Relaxed structures: Y3NiIn5

In Y3NiIn5, every Ni atom was replaced by Fe, Pd or Au. Each began in the structure of Y3NiIn5, and the atoms and the lattice relaxed within its symmetry.

Y3NiIn5 (P-62m), relaxed in PBEsol (our DFT code):
{"group": "P-62m", "cell": {"a": 7.367, "c": 4.352}, "sites": [["In", "2d", "1/3", "2/3", 0.5], ["In", "3g", 0, 0.764, 0.5], ["Ni", "1a", 0, 0, 0], ["Y", "3f", 0, 0.393, 0]]}

Y3NiIn5 (P-62m), relaxed in r2SCAN-L (VASP):
{"group": "P-62m", "cell": {"a": 7.461, "c": 4.41}, "sites": [["In", "2d", "1/3", "2/3", 0.5], ["In", "3g", 0, 0.7639, 0.5], ["Ni", "1a", 0, 0, 0], ["Y", "3f", 0, 0.3907, 0]]}

Y3NiIn5 (P-62m), relaxed in HSE06 (our DFT code):
{"group": "P-62m", "cell": {"a": 7.418, "c": 4.427}, "sites": [["In", "2d", "1/3", "2/3", 0.5], ["In", "3g", 0, 0.7644, 0.5], ["Ni", "1a", 0, 0, 0], ["Y", "3f", 0, 0.3944, 0]]}

Y3FeIn5 (P-62m), spin-polarized, not the ground state, relaxed in r2SCAN (our DFT code):
{"group": "P-62m", "cell": {"a": 7.509, "c": 4.411}, "sites": [["Fe", "1a", 0, 0, 0], ["In", "2d", "1/3", "2/3", 0.5], ["In", "3g", 0, 0.7618, 0.5], ["Y", "3f", 0, 0.4064, 0]]}

Y3PdIn5 (P-62m), relaxed in r2SCAN-L (VASP):
{"group": "P-62m", "cell": {"a": 7.475, "c": 4.495}, "sites": [["In", "2d", "1/3", "2/3", 0.5], ["In", "3g", 0, 0.7599, 0.5], ["Pd", "1a", 0, 0, 0], ["Y", "3f", 0, 0.403, 0]]}

Y3AuIn5 (P-62m), relaxed in r2SCAN (our DFT code):
{"group": "P-62m", "cell": {"a": 7.548, "c": 4.48}, "sites": [["Au", "1a", 0, 0, 0], ["In", "2d", "1/3", "2/3", 0.5], ["In", "3g", 0, 0.7543, 0.5], ["Y", "3f", 0, 0.4013, 0]]}

Y3AuIn5 (P-62m), relaxed in HSE06 (our DFT code):
{"group": "P-62m", "cell": {"a": 7.532, "c": 4.498}, "sites": [["Au", "1a", 0, 0, 0], ["In", "2d", "1/3", "2/3", 0.5], ["In", "3g", 0, 0.7549, 0.5], ["Y", "3f", 0, 0.4042, 0]]}
